Relaxed structures: P63/mmc Mo2GaC(0001) on Pm-3m SrTl(111)

13 cells of Mo2GaC(0001) on 4 of SrTl(111), with [2-750] along [10-1]; the film is strained by +3.9% and +3.9% in the plane and −5.1% along its normal. The learned potential PET-MAD placed the film on the substrate, for up to three pairs of terminations. DFT then relaxed up to 6 Å on each side of the interface, with the rest of the substrate held and the rest of the film rigid, and the same atoms of each slab alone.

The interface (26 C, 26 Ga, 52 Mo, 20 Sr and 20 Tl atoms), relaxed in r2SCAN+rVV10:
144
Lattice="11.4071 0 0 -5.7036 9.8789 0 0 0 36" pbc="T T F"
Sr 2.85 1.654 6.574
Sr 8.554 1.654 6.574
Sr -0.002 6.594 6.574
Sr 5.702 6.594 6.574
Tl 0.002 0.01 7.665
Tl 5.705 0.01 7.665
Tl -2.85 4.949 7.665
Tl 2.853 4.949 7.665
Sr 0 3.296 8.872
Sr 5.704 3.296 8.872
Sr -2.851 8.236 8.872
Sr 2.852 8.236 8.872
Tl 2.852 1.648 10.011
Tl 8.556 1.648 10.011
Tl 0.001 6.587 10.011
Tl 5.704 6.587 10.011
Sr 5.702 0 11.195
Sr 11.406 0 11.195
Sr 2.85 4.939 11.195
Sr 8.554 4.939 11.195
Tl 5.583 3.313 12.404
Tl -2.78 8.123 12.395
Tl 2.93 8.301 12.397
Tl 0.005 3.279 12.495
Sr 2.896 1.497 13.44
Sr 8.406 1.679 13.439
Sr 5.698 6.586 13.411
Sr 0.116 6.668 13.452
Tl 3.12 4.644 14.65
Tl -2.767 5.366 14.627
Tl 5.293 9.778 14.639
Sr 0.001 3.312 15.989
Sr 6.267 3.372 16.081
Sr 2.65 7.673 16.091
Sr -3.244 8.681 16.091
Tl -0.003 9.862 16.572
Tl 8.917 1.081 16.707
Tl 3.159 2.206 16.704
Tl -0.688 6.58 16.713
Tl 5.705 6.559 16.758
Mo 10.519 0.206 19.019
Mo 5.211 1.732 19.011
Mo 3.079 4.027 19.019
Mo -2.212 5.546 19.022
Mo -1.295 8.548 19.007
Mo 1.767 9.386 19.003
Mo 2.153 0.984 19.057
Mo 8.35 2.529 19.059
Mo 6.128 4.823 19.111
Mo 0.882 6.279 19.052
Mo 3.991 7.047 19.104
Mo -4.423 7.781 19.106
Mo -0.011 3.254 19.156
C 7 1.25 20.048
C 0.453 8.084 20.045
C 3.931 0.453 20.054
C 10.071 1.939 20.106
C 1.795 2.771 20.101
C 4.806 3.506 20.067
C 7.883 4.28 20.104
C -0.477 5.067 20.098
C 2.639 5.801 20.093
C -2.622 7.306 20.069
C 3.504 8.845 20.062
C -4.834 9.577 20.091
C 5.695 6.553 20.211
Mo 8.756 0.72 21.242
Mo 0.433 1.465 21.247
Mo 3.504 2.243 21.242
Mo 6.548 2.982 21.231
Mo -1.779 3.775 21.25
Mo 1.321 4.546 21.243
Mo -0.884 6.818 21.242
Mo 2.178 7.6 21.226
Mo -3.049 9.078 21.229
Mo -0.006 9.845 21.224
Mo 4.366 5.277 21.274
Mo 7.47 6.038 21.279
Mo 5.263 8.346 21.274
Ga 10.52 0.219 23.228
Ga 2.184 0.979 23.228
Ga 5.255 1.739 23.228
Ga 8.326 2.499 23.228
Ga -0.01 3.259 23.228
Ga 3.062 4.019 23.228
Ga 6.133 4.779 23.228
Ga -2.203 5.539 23.228
Ga 0.868 6.298 23.228
Ga 3.939 7.058 23.228
Ga -4.397 7.818 23.228
Ga -1.326 8.578 23.228
Ga 1.745 9.338 23.228
Mo 8.765 0.727 25.212
Mo 0.429 1.487 25.212
Mo 3.5 2.247 25.212
Mo 6.571 3.007 25.212
Mo -1.765 3.767 25.212
Mo 1.306 4.527 25.212
Mo 4.377 5.287 25.212
Mo 7.449 6.047 25.212
Mo -0.887 6.807 25.212
Mo 2.184 7.566 25.212
Mo 5.255 8.326 25.212
Mo -3.081 9.086 25.212
Mo -0.01 9.846 25.212
C 3.937 0.474 26.328
C 7.009 1.234 26.328
C 10.08 1.994 26.328
C 1.744 2.754 26.328
C 4.815 3.514 26.328
C 7.886 4.274 26.328
C -0.45 5.034 26.328
C 2.621 5.794 26.328
C 5.692 6.554 26.328
C -2.644 7.313 26.328
C 0.427 8.073 26.328
C 3.499 8.833 26.328
C -4.837 9.593 26.328
Mo 10.52 0.22 27.439
Mo 2.184 0.98 27.439
Mo 5.255 1.74 27.439
Mo 8.326 2.5 27.439
Mo -0.01 3.26 27.439
Mo 3.061 4.02 27.439
Mo 6.132 4.78 27.439
Mo -2.204 5.54 27.439
Mo 0.867 6.3 27.439
Mo 3.939 7.059 27.439
Mo -4.397 7.819 27.439
Mo -1.326 8.579 27.439
Mo 1.745 9.339 27.439
Ga 8.773 0.727 29.47
Ga 0.437 1.487 29.47
Ga 3.508 2.247 29.47
Ga 6.579 3.007 29.47
Ga -1.757 3.767 29.47
Ga 1.314 4.527 29.47
Ga 4.385 5.287 29.47
Ga 7.456 6.047 29.47
Ga -0.879 6.807 29.47
Ga 2.192 7.567 29.47
Ga 5.263 8.326 29.47
Ga -3.073 9.086 29.47
Ga -0.002 9.846 29.47

The strained slab of P63/mmc Mo2GaC(0001) alone (26 C, 26 Ga and 52 Mo atoms), relaxed in r2SCAN+rVV10:
104
Lattice="11.4071 0 0 -5.7036 9.8789 0 0 0 24" pbc="T T F"
Mo 10.525 0.206 6.779
Mo 2.189 0.966 6.779
Mo 5.261 1.726 6.779
Mo 8.332 2.486 6.779
Mo -0.004 3.246 6.779
Mo 3.067 4.006 6.779
Mo 6.138 4.766 6.779
Mo -2.198 5.525 6.779
Mo 0.873 6.285 6.779
Mo 3.944 7.045 6.779
Mo -4.391 7.805 6.779
Mo -1.32 8.565 6.779
Mo 1.751 9.325 6.779
C 3.942 0.461 7.807
C 7.013 1.221 7.807
C 10.084 1.981 7.807
C 1.748 2.741 7.807
C 4.82 3.501 7.807
C 7.891 4.26 7.807
C -0.445 5.02 7.807
C 2.626 5.78 7.807
C 5.697 6.54 7.807
C -2.639 7.3 7.807
C 0.432 8.06 7.807
C 3.503 8.82 7.807
C -4.832 9.58 7.807
Mo 8.77 0.714 8.962
Mo 0.434 1.474 8.962
Mo 3.505 2.234 8.962
Mo 6.576 2.994 8.962
Mo -1.76 3.754 8.962
Mo 1.311 4.514 8.962
Mo 4.383 5.274 8.962
Mo 7.454 6.034 8.962
Mo -0.882 6.793 8.962
Mo 2.189 7.553 8.962
Mo 5.26 8.313 8.962
Mo -3.076 9.073 8.962
Mo -0.005 9.833 8.962
Ga 10.522 0.207 10.947
Ga 2.186 0.967 10.947
Ga 5.257 1.727 10.947
Ga 8.329 2.487 10.947
Ga -0.007 3.247 10.947
Ga 3.064 4.007 10.947
Ga 6.135 4.767 10.947
Ga -2.201 5.527 10.947
Ga 0.87 6.287 10.947
Ga 3.941 7.047 10.947
Ga -4.395 7.806 10.947
Ga -1.323 8.566 10.947
Ga 1.748 9.326 10.947
Mo 8.767 0.715 12.932
Mo 0.431 1.475 12.932
Mo 3.502 2.235 12.932
Mo 6.573 2.995 12.932
Mo -1.763 3.755 12.932
Mo 1.308 4.515 12.932
Mo 4.38 5.275 12.932
Mo 7.451 6.035 12.932
Mo -0.885 6.795 12.932
Mo 2.186 7.555 12.932
Mo 5.257 8.315 12.932
Mo -3.079 9.074 12.932
Mo -0.008 9.834 12.932
C 3.94 0.462 14.048
C 7.011 1.222 14.048
C 10.082 1.982 14.048
C 1.746 2.742 14.048
C 4.817 3.502 14.048
C 7.888 4.262 14.048
C -0.447 5.022 14.048
C 2.624 5.782 14.048
C 5.695 6.542 14.048
C -2.641 7.302 14.048
C 0.43 8.062 14.048
C 3.501 8.822 14.048
C -4.835 9.581 14.048
Mo 10.522 0.209 15.159
Mo 2.186 0.968 15.159
Mo 5.257 1.728 15.159
Mo 8.328 2.488 15.159
Mo -0.008 3.248 15.159
Mo 3.063 4.008 15.159
Mo 6.135 4.768 15.159
Mo -2.201 5.528 15.159
Mo 0.87 6.288 15.159
Mo 3.941 7.048 15.159
Mo -4.395 7.808 15.159
Mo -1.324 8.568 15.159
Mo 1.747 9.327 15.159
Ga 8.775 0.715 17.19
Ga 0.439 1.475 17.19
Ga 3.51 2.235 17.19
Ga 6.581 2.995 17.19
Ga -1.755 3.755 17.19
Ga 1.317 4.515 17.19
Ga 4.388 5.275 17.19
Ga 7.459 6.035 17.19
Ga -0.877 6.795 17.19
Ga 2.194 7.555 17.19
Ga 5.265 8.315 17.19
Ga -3.071 9.075 17.19
Ga 0 9.834 17.19

The interface (26 C, 26 Ga, 52 Mo, 20 Sr and 20 Tl atoms), relaxed in r2SCAN+rVV10:
144
Lattice="11.4071 0 0 -5.7036 9.8789 0 0 0 35.84" pbc="T T F"
Tl 0.01 0.013 6.559
Tl 5.714 0.013 6.559
Tl -2.841 4.952 6.559
Tl 2.862 4.952 6.559
Sr 0.007 3.298 7.363
Sr 5.711 3.298 7.363
Sr -2.844 8.238 7.363
Sr 2.859 8.238 7.363
Tl 2.859 1.649 8.317
Tl 8.562 1.649 8.317
Tl 0.007 6.588 8.317
Tl 5.71 6.588 8.317
Sr 0.001 0.002 9.87
Sr 5.705 0.002 9.87
Sr -2.851 4.941 9.87
Sr 2.853 4.941 9.87
Tl 0.001 3.298 11.023
Tl 5.705 3.298 11.023
Tl -2.85 8.237 11.023
Tl 2.853 8.237 11.023
Sr 2.855 1.647 12.276
Sr 8.56 1.649 12.317
Sr 0.01 6.604 12.304
Sr 5.706 6.598 12.302
Tl 5.764 0.05 13.105
Tl -2.848 4.955 13.126
Tl 2.795 4.996 13.104
Tl 5.683 9.817 13.103
Sr 0.004 3.027 14.563
Sr 5.477 3.448 14.558
Sr -2.587 8.369 14.568
Sr 2.864 8.25 14.832
Sr 6.006 0.523 16.288
Sr 2.297 4.941 16.288
Sr -2.836 4.954 16.328
Sr -5.394 9.4 16.285
Tl 9.169 1.553 16.536
Tl 2.866 1.655 16.545
Tl 5.326 6.136 16.536
Tl -0.168 7.178 16.542
Mo 7.674 1.96 18.925
Mo -0.665 2.679 18.863
Mo 5.508 4.211 18.864
Mo 0.195 5.675 18.93
Mo 3.345 6.504 18.912
Mo 6.42 7.229 18.928
Mo -1.949 7.989 18.859
Mo 1.115 8.707 18.914
Mo 4.135 9.537 18.911
Mo 1.607 0.44 18.974
Mo 4.559 1.186 18.975
Mo 2.431 3.368 18.977
Mo -2.835 4.953 19.118
C 8.098 0.166 19.942
C -0.221 0.915 19.905
C 3.76 4.71 19.906
C 1.545 6.944 19.939
C 4.651 7.76 19.942
C -3.695 8.512 19.95
C -0.647 9.248 19.91
C 5.917 2.438 19.955
C 9.043 3.122 20.006
C 0.667 3.919 19.96
C 6.746 5.461 20.001
C -1.495 6.287 19.997
C 2.869 1.663 20.097
Mo 6.372 0.636 21.103
Mo 9.453 1.389 21.117
Mo 1.071 2.17 21.137
Mo 4.204 2.962 21.137
Mo 7.223 3.676 21.141
Mo -1.06 4.424 21.148
Mo 2.005 5.214 21.098
Mo 5.041 5.971 21.119
Mo -3.268 6.763 21.138
Mo -0.196 7.503 21.114
Mo 2.865 8.25 21.107
Mo 5.924 9.021 21.098
Mo -2.384 9.732 21.138
Ga 1.552 0.397 23.105
Ga 4.623 1.157 23.105
Ga 7.694 1.917 23.105
Ga -0.642 2.677 23.105
Ga 2.429 3.437 23.105
Ga 5.501 4.197 23.105
Ga -2.835 4.957 23.105
Ga 0.236 5.717 23.105
Ga 3.307 6.476 23.105
Ga 6.378 7.236 23.105
Ga -1.958 7.996 23.105
Ga 1.113 8.756 23.105
Ga 4.184 9.516 23.105
Mo 6.377 0.651 25.089
Mo 9.448 1.411 25.089
Mo 1.112 2.171 25.089
Mo 4.183 2.931 25.089
Mo 7.254 3.691 25.089
Mo -1.082 4.45 25.089
Mo 1.989 5.21 25.089
Mo 5.06 5.97 25.089
Mo -3.275 6.73 25.089
Mo -0.204 7.49 25.089
Mo 2.867 8.25 25.089
Mo 5.938 9.01 25.089
Mo -2.398 9.77 25.089
C 8.131 0.143 26.205
C -0.205 0.903 26.205
C 2.866 1.663 26.205
C 5.937 2.423 26.205
C 9.008 3.183 26.205
C 0.672 3.943 26.205
C 3.743 4.703 26.205
C 6.815 5.463 26.205
C -1.521 6.223 26.205
C 1.55 6.983 26.205
C 4.621 7.743 26.205
C -3.715 8.502 26.205
C -0.644 9.262 26.205
Mo 1.551 0.397 27.316
Mo 4.622 1.157 27.316
Mo 7.693 1.917 27.316
Mo -0.643 2.677 27.316
Mo 2.428 3.437 27.316
Mo 5.5 4.197 27.316
Mo -2.836 4.957 27.316
Mo 0.235 5.717 27.316
Mo 3.306 6.477 27.316
Mo 6.377 7.237 27.316
Mo -1.959 7.997 27.316
Mo 1.112 8.757 27.316
Mo 4.183 9.516 27.316
Ga 6.381 0.658 29.347
Ga 9.452 1.418 29.347
Ga 1.116 2.178 29.347
Ga 4.187 2.938 29.347
Ga 7.258 3.698 29.347
Ga -1.078 4.457 29.347
Ga 1.993 5.217 29.347
Ga 5.064 5.977 29.347
Ga -3.272 6.737 29.347
Ga -0.2 7.497 29.347
Ga 2.871 8.257 29.347
Ga 5.942 9.017 29.347
Ga -2.394 9.777 29.347

The interface (26 C, 26 Ga, 52 Mo, 20 Sr and 20 Tl atoms), relaxed in r2SCAN+rVV10:
144
Lattice="11.4071 0 0 -5.7036 9.8789 0 0 0 35.84" pbc="T T F"
Tl 0.01 0.013 6.885
Tl 5.714 0.013 6.885
Tl -2.841 4.952 6.885
Tl 2.862 4.952 6.885
Sr 0.007 3.298 7.688
Sr 5.711 3.298 7.688
Sr -2.844 8.238 7.688
Sr 2.859 8.238 7.688
Tl 2.859 1.649 8.642
Tl 8.562 1.649 8.642
Tl 0.007 6.588 8.642
Tl 5.71 6.588 8.642
Sr 0.001 0.002 10.195
Sr 5.705 0.002 10.195
Sr -2.851 4.941 10.195
Sr 2.853 4.941 10.195
Tl 0.001 3.298 11.348
Tl 5.705 3.298 11.348
Tl -2.85 8.237 11.348
Tl 2.853 8.237 11.348
Sr 2.852 1.626 12.419
Sr 8.534 1.602 12.513
Sr 5.68 6.609 12.579
Sr 0.041 6.671 12.596
Tl 2.847 4.91 13.338
Tl 5.694 9.873 13.535
Tl -2.841 5.006 13.551
Tl 5.643 0.06 13.727
Sr -0.076 3.376 14.738
Sr 5.814 3.367 14.872
Sr -2.931 8.095 15.071
Sr 2.974 8.227 15.193
Tl 3.063 1.543 15.67
Tl 8.529 1.654 15.889
Tl -0.014 6.719 16.072
Tl 5.699 6.502 16.242
Sr 2.666 4.728 16.452
Sr 0.202 0.486 16.841
Sr -2.661 4.791 17.222
Sr 5.544 0.075 17.277
Ga 8.716 0.04 18.307
Ga 5.573 4.101 18.27
Ga 0.944 2.999 18.417
Ga 7.173 2.202 18.518
Ga 3.44 2.42 18.474
Ga 1.827 7.667 18.49
Ga 0.432 5.416 18.599
Ga 7.239 6.941 18.608
Ga -1.417 7.449 18.598
Ga -3.101 9.635 18.588
Ga 9.856 2.426 18.655
Ga 3.994 6.06 18.683
Ga 4.989 8.364 18.663
Mo 2.718 4.611 20.54
Mo 7.218 0.123 20.596
Mo 1.937 1.581 20.607
Mo 5.033 2.398 20.594
Mo 5.845 5.444 20.639
Mo 10.166 0.795 20.671
Mo 8.091 3.106 20.719
Mo -0.341 3.858 20.689
Mo -2.514 6.215 20.686
Mo 0.526 6.95 20.713
Mo 3.59 7.658 20.749
Mo -4.682 8.482 20.679
Mo -1.613 9.171 20.699
C 0.564 0.357 21.713
C 3.686 1.122 21.691
C 6.745 1.844 21.745
C 1.461 3.356 21.7
C 4.501 4.137 21.658
C 7.598 4.908 21.73
C 0.178 8.757 21.734
C 9.799 2.577 21.812
C -0.767 5.648 21.761
C 2.295 6.353 21.752
C 5.393 7.164 21.769
C -2.923 7.946 21.778
C 3.182 9.458 21.782
Mo 5.413 0.622 22.849
Mo 3.228 2.874 22.814
Mo 6.265 3.65 22.835
Mo 8.47 1.329 22.901
Mo 0.174 2.084 22.855
Mo -2.063 4.405 22.894
Mo 1.023 5.112 22.856
Mo 4.06 5.86 22.855
Mo 7.144 6.677 22.88
Mo -1.171 7.44 22.898
Mo 1.862 8.199 22.893
Mo 4.97 8.939 22.895
Mo -3.368 9.731 22.873
Ga 7.155 0.083 24.858
Ga 10.227 0.843 24.858
Ga 1.891 1.603 24.858
Ga 4.962 2.362 24.858
Ga 8.033 3.122 24.858
Ga -0.303 3.882 24.858
Ga 2.768 4.642 24.858
Ga 5.839 5.402 24.858
Ga -2.497 6.162 24.858
Ga 0.575 6.922 24.858
Ga 3.646 7.682 24.858
Ga -4.69 8.442 24.858
Ga -1.619 9.202 24.858
Mo 5.399 0.591 26.859
Mo 8.47 1.351 26.859
Mo 0.135 2.11 26.859
Mo 3.206 2.87 26.859
Mo 6.277 3.63 26.859
Mo -2.059 4.39 26.859
Mo 1.012 5.15 26.859
Mo 4.083 5.91 26.859
Mo 7.154 6.67 26.859
Mo -1.182 7.43 26.859
Mo 1.889 8.19 26.859
Mo 4.961 8.95 26.859
Mo -3.375 9.71 26.859
C 0.572 0.337 28.038
C 3.643 1.096 28.038
C 6.714 1.856 28.038
C 9.786 2.616 28.038
C 1.45 3.376 28.038
C 4.521 4.136 28.038
C 7.592 4.896 28.038
C -0.744 5.656 28.038
C 2.327 6.416 28.038
C 5.398 7.176 28.038
C -2.938 7.936 28.038
C 0.134 8.695 28.038
C 3.205 9.455 28.038
Mo 7.153 0.083 29.002
Mo 10.225 0.843 29.002
Mo 1.889 1.603 29.002
Mo 4.96 2.363 29.002
Mo 8.031 3.123 29.002
Mo -0.305 3.883 29.002
Mo 2.766 4.643 29.002
Mo 5.837 5.403 29.002
Mo -2.499 6.163 29.002
Mo 0.572 6.923 29.002
Mo 3.644 7.683 29.002
Mo -4.692 8.442 29.002
Mo -1.621 9.202 29.002

The strained slab of P63/mmc Mo2GaC(0001) alone (26 C, 26 Ga and 52 Mo atoms), relaxed in r2SCAN+rVV10:
104
Lattice="11.4071 0 0 -5.7036 9.8789 0 0 0 24" pbc="T T F"
Ga 5.406 0.59 6.796
Ga 8.477 1.35 6.796
Ga 0.141 2.11 6.796
Ga 3.213 2.87 6.796
Ga 6.284 3.63 6.796
Ga -2.052 4.39 6.796
Ga 1.019 5.15 6.796
Ga 4.09 5.91 6.796
Ga 7.161 6.67 6.796
Ga -1.175 7.43 6.796
Ga 1.896 8.19 6.796
Ga 4.968 8.949 6.796
Ga -3.368 9.709 6.796
Mo 7.156 0.089 8.842
Mo 10.227 0.849 8.842
Mo 1.891 1.608 8.842
Mo 4.962 2.368 8.842
Mo 8.033 3.128 8.842
Mo -0.302 3.888 8.842
Mo 2.769 4.648 8.842
Mo 5.84 5.408 8.842
Mo -2.496 6.168 8.842
Mo 0.575 6.928 8.842
Mo 3.646 7.688 8.842
Mo -4.69 8.448 8.842
Mo -1.619 9.208 8.842
C 0.576 0.339 9.938
C 3.647 1.099 9.938
C 6.718 1.859 9.938
C 9.789 2.619 9.938
C 1.453 3.379 9.938
C 4.524 4.139 9.938
C 7.596 4.899 9.938
C -0.74 5.659 9.938
C 2.331 6.418 9.938
C 5.402 7.178 9.938
C -2.934 7.938 9.938
C 0.137 8.698 9.938
C 3.208 9.458 9.938
Mo 5.401 0.59 11.049
Mo 8.472 1.35 11.049
Mo 0.136 2.11 11.049
Mo 3.208 2.87 11.049
Mo 6.279 3.63 11.049
Mo -2.057 4.39 11.049
Mo 1.014 5.15 11.049
Mo 4.085 5.91 11.049
Mo 7.156 6.67 11.049
Mo -1.18 7.43 11.049
Mo 1.891 8.19 11.049
Mo 4.963 8.95 11.049
Mo -3.373 9.709 11.049
Ga 7.16 0.085 13.048
Ga 10.232 0.845 13.048
Ga 1.896 1.604 13.048
Ga 4.967 2.364 13.048
Ga 8.038 3.124 13.048
Ga -0.298 3.884 13.048
Ga 2.773 4.644 13.048
Ga 5.844 5.404 13.048
Ga -2.492 6.164 13.048
Ga 0.579 6.924 13.048
Ga 3.651 7.684 13.048
Ga -4.685 8.444 13.048
Ga -1.614 9.204 13.048
Mo 5.404 0.592 15.049
Mo 8.476 1.352 15.049
Mo 0.139 2.112 15.049
Mo 3.211 2.872 15.049
Mo 6.282 3.632 15.049
Mo -2.054 4.392 15.049
Mo 1.017 5.152 15.049
Mo 4.088 5.912 15.049
Mo 7.159 6.672 15.049
Mo -1.177 7.432 15.049
Mo 1.894 8.191 15.049
Mo 4.966 8.951 15.049
Mo -3.37 9.711 15.049
C 0.577 0.338 16.228
C 3.648 1.098 16.228
C 6.72 1.858 16.228
C 9.791 2.618 16.228
C 1.455 3.378 16.228
C 4.526 4.138 16.228
C 7.597 4.898 16.228
C -0.739 5.658 16.228
C 2.332 6.418 16.228
C 5.403 7.178 16.228
C -2.933 7.937 16.228
C 0.138 8.697 16.228
C 3.21 9.457 16.228
Mo 7.158 0.085 17.191
Mo 10.23 0.845 17.191
Mo 1.894 1.605 17.191
Mo 4.965 2.365 17.191
Mo 8.036 3.125 17.191
Mo -0.3 3.885 17.191
Mo 2.771 4.645 17.191
Mo 5.842 5.405 17.191
Mo -2.494 6.165 17.191
Mo 0.577 6.924 17.191
Mo 3.649 7.684 17.191
Mo -4.687 8.444 17.191
Mo -1.616 9.204 17.191
